Relaxed structures from a DFT study of Cr on Ga's site at the threading screw (c-type) dislocation in GaN (P63mc)

They can include metastable forms and reference structures, such as a clean host or a free molecule. Learned potentials proposed many of the starting structures, and made any amorphous part.

The defect in the dipole's cell (CrGa335N336, net moment 3 μB), relaxed in r2SCAN:
672
Lattice="17.5781 -19.2567 2.5678 20.6375 19.2567 -2.5087 0 0 10.3674" pbc="T T T"
N 15.379 13.299 -1.383
N 16.966 10.534 -1.335
N 23.311 10.567 -1.31
N 24.893 13.332 -1.297
N 20.137 10.554 -1.244
N 18.542 13.315 -1.186
N 21.718 13.327 -1.163
N 23.287 16.096 -0.993
Ga 13.752 8.695 -0.912
Ga 26.522 8.732 -0.901
N 20.109 16.087 -0.947
Ga 15.346 11.451 -0.794
Ga 15.348 5.947 -0.657
Ga 24.922 5.993 -0.692
Ga 16.943 8.702 -0.682
Ga 23.329 8.731 -0.675
Ga 24.924 11.479 -0.739
Ga 20.136 8.718 -0.6
Ga 18.534 11.461 -0.617
Ga 21.729 11.473 -0.6
Ga 16.93 14.21 -0.566
Ga 18.545 5.962 -0.51
Ga 21.737 5.977 -0.518
Ga 20.123 14.215 -0.46
Ga 23.318 14.224 -0.513
Ga 23.34 3.24 -0.353
N 4.245 3.239 -0.252
Ga 16.96 3.211 -0.327
Ga 20.154 3.222 -0.28
Ga 18.509 16.958 -0.238
Ga 21.698 16.966 -0.226
Ga 12.201 0.461 0.019
Ga 15.393 0.466 -0.009
Ga 18.582 0.469 0.005
Ga 21.766 0.481 0.014
Ga 24.931 0.505 -0.006
N 32.798 3.207 -0.008
N 7.494 3.228 0.058
N 9.264 0.387 0.233
Ga 2.628 2.288 0.229
Ga 23.402 -2.265 0.395
Ga 5.825 2.286 0.351
Ga 34.446 2.26 0.378
N 28.269 -3.185 0.513
Ga 13.829 -2.282 0.479
N 9.053 5.947 0.504
N 31.223 5.96 0.46
Ga 31.236 2.235 0.63
N 29.561 3.186 0.605
Ga 26.594 -2.237 0.651
N 10.621 8.7 0.701
N 29.656 8.732 0.721
Ga 24.987 -5.015 0.797
N 8.948 -3.143 0.771
N 10.74 3.212 0.808
Ga 32.864 5.013 0.837
N 7.429 -5.922 0.912
Ga 12.245 -5.021 0.903
Ga 10.635 -2.243 0.934
Ga 9.051 2.384 0.871
Ga 7.393 5.03 0.873
N 28.064 5.964 0.907
N 12.223 5.942 0.974
N 13.794 8.694 1.044
Ga 10.651 -7.767 1.132
Ga 26.569 -7.786 1.09
N 26.486 8.733 1.055
Ga 28.154 -5.01 1.209
N 31.383 -3.173 1.163
Ga 8.986 7.776 1.153
N 15.391 11.439 1.16
N 24.898 11.499 1.216
N 5.811 -3.161 1.311
N 26.496 3.174 1.32
Ga 29.702 5.003 1.285
N 15.375 5.919 1.3
N 24.903 5.958 1.263
N 16.966 8.687 1.273
N 23.313 8.724 1.279
N 18.552 11.466 1.337
Ga 9.063 -4.982 1.356
N 13.804 3.135 1.438
Ga 10.584 5.022 1.392
N 18.555 5.932 1.445
N 21.733 5.948 1.437
N 20.139 8.708 1.354
N 21.724 11.483 1.353
N 16.972 14.227 1.389
N 23.306 14.255 1.442
Ga 7.477 -7.767 1.488
Ga 29.741 -7.796 1.457
N 34.511 -3.168 1.526
Ga 12.164 7.783 1.541
Ga 28.116 7.802 1.528
N 20.134 14.239 1.494
Ga 29.739 -2.241 1.573
N 16.977 3.164 1.63
N 23.336 3.182 1.604
Ga 31.329 -5.041 1.698
N 7.161 -0.369 1.66
N 28.241 0.278 1.698
N 20.159 3.177 1.676
Ga 13.757 10.532 1.654
Ga 26.523 10.567 1.705
N 18.54 16.995 1.716
N 21.708 17.003 1.728
Ga 5.874 -5.029 1.778
N 4.159 -0.389 1.803
Ga 26.53 5.059 1.793
Ga 15.349 7.78 1.842
Ga 24.931 7.813 1.836
Ga 7.395 -2.251 1.884
N 1.015 -0.407 1.852
N 32.861 -0.376 1.872
N 36.055 -0.409 1.921
N 15.419 0.393 1.948
Ga 28.101 2.258 1.858
Ga 13.754 5.025 1.869
Ga 16.951 10.525 1.895
Ga 23.333 10.562 1.92
Ga 15.369 13.253 1.85
Ga 24.927 13.32 1.93
N 29.558 -0.32 2.049
N 12.254 0.289 1.974
N 18.597 0.417 1.961
N 21.787 0.421 1.972
N 24.989 0.401 1.958
Ga 18.546 7.79 1.996
Ga 21.739 7.805 1.995
Ga 20.139 10.548 1.986
Ga 18.539 13.289 2.043
Ga 12.232 2.218 2.054
Ga 16.953 5.04 2.097
Ga 23.341 5.058 2.073
Ga 21.73 13.305 2.066
N 18.604 -16.024 2.248
Ga 4.245 -2.278 2.184
Ga 32.896 -2.294 2.164
N 2.615 2.352 2.186
Ga 20.149 5.05 2.159
Ga 23.318 16.059 2.233
N 15.388 -16.032 2.3
N 17.022 -2.337 2.278
N 20.215 -2.327 2.265
Ga 8.805 0.343 2.308
Ga 15.385 2.287 2.317
Ga 24.936 2.304 2.268
N 34.436 2.341 2.338
N 5.803 2.38 2.301
Ga 20.122 16.044 2.281
N 13.84 -2.361 2.431
N 23.42 -2.326 2.354
Ga 18.569 2.299 2.395
Ga 21.757 2.306 2.392
N 16.997 -13.291 2.498
N 20.21 -13.286 2.509
N 18.617 -5.071 2.486
N 21.815 -5.064 2.54
N 13.785 -13.295 2.644
N 18.607 -10.55 2.604
N 17.011 -7.813 2.628
N 20.214 -7.808 2.618
N 15.421 -5.08 2.582
N 26.652 -2.372 2.628
Ga 2.595 0.462 2.587
Ga 5.714 0.474 2.582
N 31.221 2.422 2.623
N 23.424 -13.291 2.692
N 15.401 -10.554 2.678
N 21.815 -10.548 2.685
Ga 17.012 -0.453 2.699
Ga 20.192 -0.446 2.703
Ga 23.383 -0.435 2.738
Ga 34.469 0.441 2.688
Ga 31.351 0.541 2.686
Ga 37.646 0.453 2.665
Ga 17.007 -16.975 2.798
N 13.813 -7.816 2.789
N 23.414 -7.804 2.761
N 25.011 -5.059 2.753
Ga 13.85 -0.46 2.751
Ga 26.588 -0.456 2.763
N 8.964 2.269 2.827
N 7.422 5.059 2.827
N 32.845 5.077 2.793
N 25.017 -10.554 2.921
N 12.198 -10.539 2.9
N 12.233 -5.09 2.855
N 10.68 -2.421 2.894
N 26.603 -7.804 3.046
Ga 18.621 -3.201 2.979
Ga 21.808 -3.191 3.021
Ga 4.2 3.212 2.974
Ga 15.412 -14.23 3.118
Ga 18.604 -14.222 3.056
Ga 21.791 -14.221 3.146
N 10.61 -7.77 3.09
Ga 15.447 -3.21 3.065
Ga 10.719 -0.535 3.104
N 9.032 7.765 3.112
Ga 17.014 -11.473 3.232
Ga 20.201 -11.467 3.239
Ga 17.03 -5.961 3.202
Ga 20.211 -5.952 3.185
N 28.203 -5.074 3.167
Ga 25.003 -3.178 3.209
Ga 32.867 3.197 3.213
N 29.631 5.034 3.247
Ga 15.43 -8.721 3.337
Ga 18.614 -8.713 3.255
Ga 21.798 -8.709 3.326
Ga 23.392 -5.947 3.32
N 9.01 -4.99 3.317
Ga 7.377 3.178 3.27
Ga 13.825 -11.473 3.379
Ga 23.384 -11.47 3.404
N 7.433 -7.752 3.446
N 29.787 -7.804 3.414
Ga 13.855 -5.974 3.379
Ga 12.304 -3.24 3.361
N 10.628 4.97 3.354
Ga 24.975 -8.715 3.545
N 29.924 -2.51 3.511
N 12.205 7.751 3.499
N 28.068 7.798 3.485
Ga 12.238 -8.706 3.562
Ga 26.556 -5.959 3.621
N 31.417 -5.093 3.648
N 13.79 10.529 3.61
Ga 10.647 -11.471 3.667
Ga 10.656 -5.933 3.72
N 5.843 -4.979 3.736
Ga 28.181 -3.248 3.741
N 26.461 5.045 3.746
Ga 8.98 5.924 3.728
Ga 31.287 5.946 3.679
N 26.487 10.567 3.661
N 7.428 -2.171 3.843
N 27.962 2.242 3.786
N 13.798 4.985 3.827
N 15.378 7.763 3.797
N 24.895 7.806 3.79
N 16.964 10.537 3.849
N 15.373 13.304 3.804
Ga 9.063 -8.694 3.89
Ga 28.151 -8.718 3.878
Ga 29.639 3.212 3.851
N 18.554 7.78 3.949
N 21.725 7.796 3.948
Ga 10.573 8.697 3.928
Ga 29.702 8.721 3.949
N 20.136 10.555 3.94
N 23.311 10.566 3.874
N 24.893 13.332 3.886
Ga 29.749 -5.975 4.048
Ga 9.079 -3.164 3.975
N 12.244 2.176 3.998
Ga 10.567 3.137 4
N 23.307 5.039 4.027
N 18.54 13.317 3.998
N 21.717 13.327 4.021
Ga 7.477 -5.928 4.139
N 32.975 -2.268 4.114
N 4.251 -2.232 4.14
Ga 29.73 -0.72 4.123
N 16.969 5.011 4.051
N 20.142 5.027 4.112
Ga 28.107 5.973 4.137
N 24.868 2.274 4.218
Ga 12.156 5.93 4.201
N 20.107 16.087 4.237
N 23.287 16.096 4.19
N 15.387 2.246 4.271
N 18.563 2.264 4.35
N 21.73 2.274 4.346
Ga 13.75 8.698 4.271
Ga 26.521 8.731 4.283
Ga 31.387 -3.315 4.424
Ga 15.343 11.454 4.391
Ga 24.924 11.479 4.444
Ga 5.893 -3.174 4.535
N 2.639 0.501 4.54
N 5.846 0.535 4.514
Ga 26.493 3.257 4.534
Ga 15.346 5.949 4.526
Ga 24.921 5.99 4.492
Ga 16.941 8.704 4.502
Ga 23.329 8.73 4.509
N 31.301 0.413 4.644
N 34.485 0.48 4.642
N 37.665 0.491 4.619
Ga 20.135 8.719 4.584
Ga 18.533 11.462 4.567
Ga 21.729 11.473 4.583
Ga 16.928 14.212 4.618
N 13.781 -0.508 4.708
N 16.983 -0.49 4.654
N 20.165 -0.482 4.658
N 23.321 -0.479 4.692
N 26.396 -0.49 4.719
Ga 13.746 3.198 4.66
Ga 18.543 5.964 4.674
Ga 21.735 5.979 4.666
Ga 20.122 14.216 4.725
Ga 23.318 14.224 4.671
N 17 -16.917 4.755
Ga 34.517 -3.228 4.752
Ga 23.327 3.242 4.833
N 18.605 -3.226 4.935
Ga 7.505 -0.402 4.899
Ga 28.007 0.492 4.907
N 4.247 3.24 4.932
Ga 16.957 3.212 4.856
Ga 20.147 3.225 4.904
Ga 18.507 16.959 4.947
N 18.602 -14.175 5.011
N 15.397 -3.231 5.022
N 21.81 -3.223 4.977
Ga 4.254 -0.448 5.036
Ga 21.697 16.966 4.958
N 15.401 -14.182 5.074
N 21.8 -14.167 5.1
N 20.216 -5.964 5.14
Ga 1.05 -0.46 5.08
Ga 32.883 -0.503 5.089
Ga 36.077 -0.474 5.148
N 10.466 -0.405 5.085
N 17.006 -11.443 5.186
N 20.209 -11.438 5.192
N 18.612 -8.704 5.209
N 17.009 -5.967 5.157
N 25.019 -3.219 5.169
Ga 12.2 0.461 5.203
Ga 15.389 0.467 5.175
Ga 18.574 0.47 5.189
Ga 21.744 0.483 5.201
Ga 24.887 0.513 5.186
N 7.495 3.229 5.242
N 32.808 3.21 5.174
N 13.803 -11.443 5.334
N 15.406 -8.705 5.291
N 21.817 -8.705 5.28
N 13.798 -5.962 5.336
N 23.423 -5.964 5.277
N 12.169 -3.204 5.324
N 23.411 -11.45 5.359
N 9.264 0.387 5.417
Ga 2.63 2.288 5.413
Ga 15.41 -16.061 5.526
Ga 18.597 -16.051 5.476
N 12.2 -8.7 5.518
N 25.017 -8.719 5.502
Ga 17.012 -2.284 5.507
Ga 20.2 -2.278 5.493
Ga 5.827 2.286 5.535
N 10.607 -11.461 5.624
N 26.62 -5.959 5.58
Ga 23.385 -2.264 5.578
Ga 34.455 2.26 5.561
N 31.233 5.971 5.638
Ga 17.009 -13.303 5.726
Ga 20.193 -13.296 5.738
N 10.592 -5.932 5.679
Ga 18.614 -5.035 5.716
N 28.239 -3.169 5.7
Ga 13.828 -2.283 5.663
N 9.053 5.949 5.688
Ga 18.607 -10.545 5.834
N 9.02 -8.697 5.847
N 28.198 -8.729 5.836
Ga 20.206 -7.788 5.848
Ga 15.429 -5.038 5.812
Ga 21.801 -5.029 5.769
Ga 26.555 -2.229 5.829
Ga 31.257 2.232 5.816
N 29.595 3.221 5.793
Ga 13.829 -13.303 5.87
Ga 23.376 -13.303 5.918
Ga 15.423 -10.548 5.907
Ga 21.793 -10.543 5.914
Ga 17.02 -7.791 5.858
N 10.621 8.704 5.885
N 29.657 8.734 5.905
Ga 13.834 -7.79 6.019
Ga 23.392 -7.786 5.991
N 29.788 -5.954 6.005
Ga 24.98 -5.017 5.982
N 8.948 -3.144 5.955
N 10.741 3.212 5.992
Ga 32.869 5.016 6.019
Ga 24.979 -10.555 6.148
Ga 12.238 -10.544 6.126
N 7.429 -5.922 6.096
Ga 12.245 -5.022 6.087
Ga 10.635 -2.243 6.118
Ga 9.051 2.384 6.056
Ga 7.394 5.03 6.057
N 28.066 5.97 6.092
N 12.223 5.943 6.158
N 13.793 8.698 6.227
N 26.485 8.736 6.239
Ga 10.65 -7.769 6.316
Ga 26.568 -7.785 6.274
Ga 8.986 7.777 6.337
N 15.386 11.449 6.344
Ga 28.147 -5 6.388
N 31.361 -3.16 6.359
N 24.901 5.964 6.447
N 24.897 11.5 6.4
Ga 9.062 -4.983 6.54
N 5.811 -3.162 6.494
N 26.481 3.192 6.477
Ga 29.718 5.033 6.471
N 15.374 5.92 6.483
N 16.964 8.69 6.456
N 20.138 8.71 6.537
N 23.312 8.726 6.463
N 18.55 11.469 6.521
N 21.722 11.484 6.537
Ga 29.738 -7.791 6.64
N 13.804 3.136 6.622
Ga 10.584 5.022 6.576
N 18.554 5.934 6.629
N 21.732 5.95 6.62
N 16.968 14.233 6.572
N 23.304 14.255 6.625
Ga 7.477 -7.768 6.672
N 34.507 -3.166 6.71
Ga 29.717 -2.193 6.747
Ga 12.164 7.785 6.724
Ga 28.115 7.807 6.712
N 20.131 14.241 6.678
N 7.161 -0.369 6.844
N 16.977 3.165 6.814
N 23.338 3.184 6.79
Ga 13.755 10.536 6.837
Ga 31.319 -5.034 6.884
N 28.244 0.386 6.868
Ga 28.137 2.339 6.944
N 20.16 3.179 6.861
Ga 26.522 10.569 6.889
N 18.534 16.997 6.9
N 21.705 17.004 6.912
Ga 5.874 -5.029 6.962
N 1.015 -0.407 7.036
N 4.16 -0.389 6.987
Ga 26.528 5.062 6.974
Ga 15.348 7.782 7.025
Ga 24.93 7.816 7.019
Ga 15.359 13.266 7.032
Ga 7.394 -2.251 7.068
N 32.856 -0.371 7.061
N 36.054 -0.409 7.107
N 15.419 0.394 7.132
N 18.598 0.417 7.146
Ga 13.754 5.026 7.053
Ga 16.947 10.53 7.079
Ga 23.331 10.564 7.104
Ga 24.926 13.321 7.114
N 29.516 -0.262 7.237
N 12.254 0.289 7.158
N 21.789 0.424 7.159
N 25.006 0.414 7.155
Ga 12.233 2.218 7.237
Ga 18.545 7.792 7.18
Ga 21.738 7.807 7.179
Ga 20.137 10.55 7.17
Ga 18.535 13.292 7.227
Ga 21.728 13.306 7.25
Ga 32.89 -2.289 7.347
Ga 16.953 5.041 7.28
Ga 20.149 5.051 7.343
Ga 23.341 5.061 7.257
N 18.607 -16.023 7.431
Ga 4.244 -2.278 7.368
N 20.215 -2.325 7.449
N 2.616 2.352 7.369
Ga 23.316 16.06 7.417
N 15.394 -16.03 7.483
N 17.022 -2.337 7.462
N 23.419 -2.319 7.536
Ga 8.805 0.343 7.491
Ga 15.386 2.287 7.5
Ga 24.952 2.318 7.452
N 34.442 2.342 7.521
N 5.803 2.38 7.485
Ga 20.117 16.046 7.465
N 13.84 -2.361 7.615
Ga 18.57 2.299 7.58
Ga 21.76 2.309 7.577
N 16.999 -13.29 7.681
N 20.211 -13.285 7.692
N 18.617 -5.07 7.67
N 21.816 -5.061 7.724
N 13.788 -13.293 7.828
N 18.609 -10.549 7.788
N 17.012 -7.813 7.811
N 20.215 -7.806 7.802
N 15.422 -5.079 7.765
N 26.648 -2.31 7.808
Ga 2.595 0.462 7.771
Ga 5.714 0.474 7.765
Ga 37.645 0.453 7.849
N 31.237 2.417 7.805
N 23.425 -13.29 7.876
N 15.403 -10.553 7.862
N 21.816 -10.545 7.869
N 23.417 -7.798 7.946
N 25.015 -5.042 7.938
Ga 13.85 -0.459 7.935
Ga 17.013 -0.453 7.883
Ga 20.195 -0.444 7.888
Ga 23.396 -0.428 7.916
Ga 34.465 0.442 7.873
Ga 31.332 0.534 7.882
Ga 17.012 -16.974 7.982
N 13.814 -7.814 7.973
N 12.233 -5.09 8.039
Ga 26.646 -0.388 7.973
N 8.964 2.269 8.011
N 7.422 5.059 8.011
N 32.849 5.079 7.976
N 25.017 -10.551 8.104
N 12.201 -10.535 8.082
N 10.68 -2.421 8.078
Ga 18.605 -14.222 8.24
N 26.604 -7.797 8.23
Ga 15.448 -3.209 8.249
Ga 18.622 -3.2 8.163
Ga 21.811 -3.187 8.205
Ga 4.2 3.212 8.158
Ga 15.415 -14.229 8.302
Ga 21.792 -14.221 8.33
N 10.61 -7.769 8.273
N 28.201 -5.057 8.347
Ga 10.719 -0.534 8.288
N 9.033 7.765 8.295
Ga 17.015 -11.472 8.416
Ga 20.202 -11.466 8.423
Ga 18.615 -8.712 8.439
Ga 17.03 -5.961 8.386
Ga 20.213 -5.95 8.369
Ga 25.01 -3.155 8.388
Ga 32.875 3.198 8.396
N 29.646 5.053 8.431
Ga 15.431 -8.72 8.52
Ga 21.8 -8.706 8.51
Ga 23.396 -5.939 8.503
N 9.01 -4.99 8.501
Ga 12.304 -3.239 8.544
Ga 7.377 3.178 8.454
N 10.629 4.97 8.538
Ga 13.827 -11.471 8.562
Ga 23.385 -11.468 8.588
N 7.433 -7.751 8.63
N 29.785 -7.796 8.597
Ga 13.855 -5.973 8.563
Ga 12.24 -8.703 8.745
Ga 24.976 -8.712 8.728
N 29.897 -2.428 8.704
N 12.206 7.75 8.682
N 28.07 7.803 8.668
Ga 26.558 -5.951 8.804
N 31.403 -5.068 8.832
N 13.792 10.525 8.793
N 26.487 10.569 8.845
Ga 10.652 -11.463 8.85
Ga 10.656 -5.932 8.903
N 5.842 -4.978 8.92
Ga 28.18 -3.231 8.915
N 27.985 2.32 8.857
N 26.463 5.057 8.93
Ga 8.98 5.923 8.912
Ga 31.296 5.955 8.869
N 7.427 -2.171 9.027
Ga 29.659 3.223 9.006
N 13.799 4.984 9.01
N 15.379 7.762 8.981
N 24.895 7.809 8.974
Ga 9.063 -8.692 9.074
Ga 28.151 -8.715 9.062
N 18.555 7.779 9.133
N 21.726 7.795 9.132
Ga 10.574 8.696 9.112
Ga 29.704 8.724 9.132
Ga 29.745 -5.967 9.234
Ga 9.079 -3.164 9.159
N 12.246 2.176 9.182
Ga 10.568 3.136 9.184
N 16.971 5.01 9.235
N 23.31 5.038 9.21
Ga 7.477 -5.928 9.322
N 32.968 -2.257 9.295
N 4.25 -2.232 9.324
Ga 29.594 -0.636 9.313
N 20.145 5.025 9.296
Ga 28.113 5.978 9.318
N 24.896 2.284 9.408
Ga 12.156 5.929 9.385
N 15.389 2.246 9.454
N 18.568 2.264 9.534
N 21.741 2.273 9.53
Ga 31.364 -3.281 9.595
Ga 5.893 -3.174 9.719
N 2.636 0.501 9.724
N 5.845 0.534 9.698
Ga 26.527 3.273 9.715
N 16.989 -0.49 9.838
N 20.18 -0.481 9.843
N 31.235 0.412 9.845
N 34.46 0.48 9.827
N 37.656 0.491 9.804
Ga 13.748 3.198 9.844
N 17.002 -16.917 9.939
Ga 34.507 -3.222 9.936
N 13.783 -0.507 9.891
N 23.358 -0.477 9.872
N 26.515 -0.476 9.951
N 18.61 -3.225 10.118
Ga 7.505 -0.402 10.082
N 18.603 -14.175 10.195
N 15.399 -3.23 10.205
N 21.821 -3.218 10.162
Ga 4.252 -0.448 10.22
Cr 27.926 0.776 10.165
N 15.404 -14.181 10.258
N 21.801 -14.167 10.283
N 17.011 -5.966 10.34
N 20.219 -5.962 10.323
Ga 1.045 -0.459 10.264
Ga 32.846 -0.499 10.269
Ga 36.063 -0.472 10.33
N 10.467 -0.405 10.269
N 17.007 -11.442 10.37
N 20.21 -11.438 10.376
N 18.613 -8.703 10.392
N 25.041 -3.212 10.351
N 13.805 -11.442 10.517
N 23.412 -11.45 10.542
N 15.407 -8.704 10.475
N 21.819 -8.703 10.464
N 13.8 -5.96 10.519
N 23.428 -5.961 10.46
N 12.171 -3.204 10.508
Ga 15.413 -16.061 10.71
Ga 18.598 -16.051 10.659
N 12.201 -8.698 10.702
N 25.019 -8.719 10.685
Ga 17.015 -2.283 10.691
Ga 20.206 -2.278 10.676
N 10.611 -11.455 10.807
N 26.626 -5.96 10.763
Ga 17.01 -13.303 10.91
Ga 20.193 -13.296 10.921
N 10.592 -5.931 10.863
Ga 18.616 -5.034 10.899
Ga 18.608 -10.544 11.018
N 9.021 -8.694 11.03
N 28.2 -8.73 11.019
Ga 17.021 -7.791 11.042
Ga 20.207 -7.786 11.032
Ga 15.43 -5.037 10.995
Ga 21.805 -5.027 10.952
Ga 13.831 -13.301 11.054
Ga 23.377 -13.303 11.102
Ga 15.424 -10.547 11.091
Ga 21.794 -10.543 11.098
Ga 13.835 -7.789 11.203
Ga 23.394 -7.785 11.174
N 29.795 -5.961 11.19
Ga 24.98 -10.555 11.332
Ga 12.241 -10.541 11.311
